Relaxed crystal structures

LiFeF5 (C2/c), relaxed in r2SCAN+U:
{"group": "C2/c", "cell": {"a": 8.402, "b": 5.809, "c": 7.576, "beta": 118.57}, "sites": [["Li", "4e", 0, 0.4752, 0.25], ["Fe", "4a", 0, 0, 0], ["F", "4e", 0, 0.1147, 0.25], ["F", "8f", 0.0382, 0.289, 0.9548], ["F", "8f", 0.2354, 0.0481, 0.6379]]}

MnFeF6 (P2/c), relaxed in r2SCAN+U:
{"group": "P2/c", "cell": {"a": 5.309, "b": 5.146, "c": 7.389, "beta": 95.06}, "sites": [["Fe", "2a", 0, 0, 0], ["Mn", "2b", 0.5, 0.5, 0], ["F", "2e", 0, 0.1091, 0.25], ["F", "2f", 0.5, 0.3912, 0.25], ["F", "4g", 0.3017, 0.8158, 0.0609], ["F", "4g", 0.2027, 0.3159, 0.9469]]}

Li3MnFe2F12 (I41md), relaxed in r2SCAN+U:
{"group": "I4_1md", "cell": {"a": 6.601, "c": 17.885}, "sites": [["Mn", "4a", 0, 0, 0], ["Fe", "4a", 0, 0, 0.3311], ["Fe", "4a", 0, 0, 0.6658], ["Li", "4a", 0, 0, 0.1729], ["Li", "4a", 0, 0, 0.506], ["Li", "4a", 0, 0, 0.8368], ["F", "8b", 0, 0.3119, -0.0007], ["F", "8b", 0, 0.3064, 0.3305], ["F", "8b", 0, 0.3048, 0.6639], ["F", "8b", 0, 0.3065, 0.1766], ["F", "8b", 0, 0.3017, 0.5059], ["F", "8b", 0, 0.3006, 0.8404]]}

Li3MnFe2F12 (I41md), relaxed in HSE06:
{"group": "I4_1md", "cell": {"a": 6.637, "c": 17.988}, "sites": [["Mn", "4a", 0, 0, 0], ["Fe", "4a", 0, 0, 0.331], ["Fe", "4a", 0, 0, 0.6657], ["Li", "4a", 0, 0, 0.1735], ["Li", "4a", 0, 0, 0.5064], ["Li", "4a", 0, 0, 0.8366], ["F", "8b", 0, 0.3128, 0.9984], ["F", "8b", 0, 0.3068, 0.3293], ["F", "8b", 0, 0.305, 0.6627], ["F", "8b", 0, 0.3085, 0.1776], ["F", "8b", 0, 0.3035, 0.5067], ["F", "8b", 0, 0.3025, 0.8411]]}

LiCuFeF6 (P42nm), relaxed in r2SCAN+U:
{"group": "P4_2nm", "cell": {"a": 4.578, "c": 9.324}, "sites": [["Li", "2a", 0, 0, 0], ["Fe", "2a", 0, 0, 0.3397], ["Cu", "2a", 0, 0, 0.6727], ["F", "4c", 0.3021, 0.3021, 0.9954], ["F", "4c", 0.2944, 0.2944, 0.3394], ["F", "4c", 0.2956, 0.2956, 0.6794]]}

Li3NiFe2F12 (I41md), relaxed in r2SCAN+U:
{"group": "I4_1md", "cell": {"a": 6.537, "c": 17.779}, "sites": [["Ni", "4a", 0, 0, 0], ["Fe", "4a", 0, 0, 0.3287], ["Fe", "4a", 0, 0, 0.666], ["Li", "4a", 0, 0, 0.171], ["Li", "4a", 0, 0, 0.5051], ["Li", "4a", 0, 0, 0.8376], ["F", "8b", 0, 0.3054, 0.9991], ["F", "8b", 0, 0.3093, 0.328], ["F", "8b", 0, 0.3057, 0.6626], ["F", "8b", 0, 0.3106, 0.1773], ["F", "8b", 0, 0.3001, 0.5035], ["F", "8b", 0, 0.3004, 0.8394]]}

Li3MnFe2F12 (P21/c), relaxed in r2SCAN+U:
{"group": "P2_1/c", "cell": {"a": 16.439, "b": 4.65, "c": 5.626, "beta": 114.17}, "sites": [["Mn", "2a", 0, 0, 0], ["Fe", "4e", 0.3331, 0.0008, 0.0052], ["Li", "4e", 0.1651, -0.0093, 0.5106], ["Li", "2d", 0.5, 0, 0.5], ["F", "4e", 0.9495, 0.2842, 0.1337], ["F", "4e", 0.1078, 0.186, 0.148], ["F", "4e", 0.2845, 0.2856, 0.1729], ["F", "4e", 0.3811, 0.7149, 0.8368], ["F", "4e", 0.4429, 0.1961, 0.1422], ["F", "4e", 0.2232, 0.8063, 0.8693]]}

Li3MnFe2F12 (Imm2), relaxed in r2SCAN+U:
{"group": "Imm2", "cell": {"a": 6.603, "b": 6.602, "c": 17.891}, "sites": [["Mn", "2a", 0, 0, 0], ["Fe", "2a", 0, 0, 0.332], ["Fe", "2a", 0, 0, 0.6642], ["Mn", "2b", 0, 0.5, 0.9171], ["Fe", "2b", 0, 0.5, 0.2474], ["Fe", "2b", 0, 0.5, 0.5809], ["Li", "2a", 0, 0, 0.1739], ["Li", "2a", 0, 0, 0.5024], ["Li", "2a", 0, 0, 0.8389], ["Li", "2b", 0, 0.5, 0.4213], ["Li", "2b", 0, 0.5, 0.7566], ["Li", "2b", 0, 0.5, 0.0871], ["F", "4d", 0, 0.3138, 0.9971], ["F", "4d", 0, 0.3051, 0.3312], ["F", "4d", 0, 0.303, 0.6642], ["F", "4d", 0, 0.3004, 0.1725], ["F", "4d", 0, 0.3021, 0.5063], ["F", "4d", 0, 0.3051, 0.8428], ["F", "4c", 0.187, 0, 0.415], ["F", "4c", 0.1967, 0, 0.7485], ["F", "4c", 0.1939, 0, 0.0795], ["F", "4c", 0.1925, 0, 0.9264], ["F", "4c", 0.2001, 0, 0.2561], ["F", "4c", 0.1992, 0, 0.5898]]}
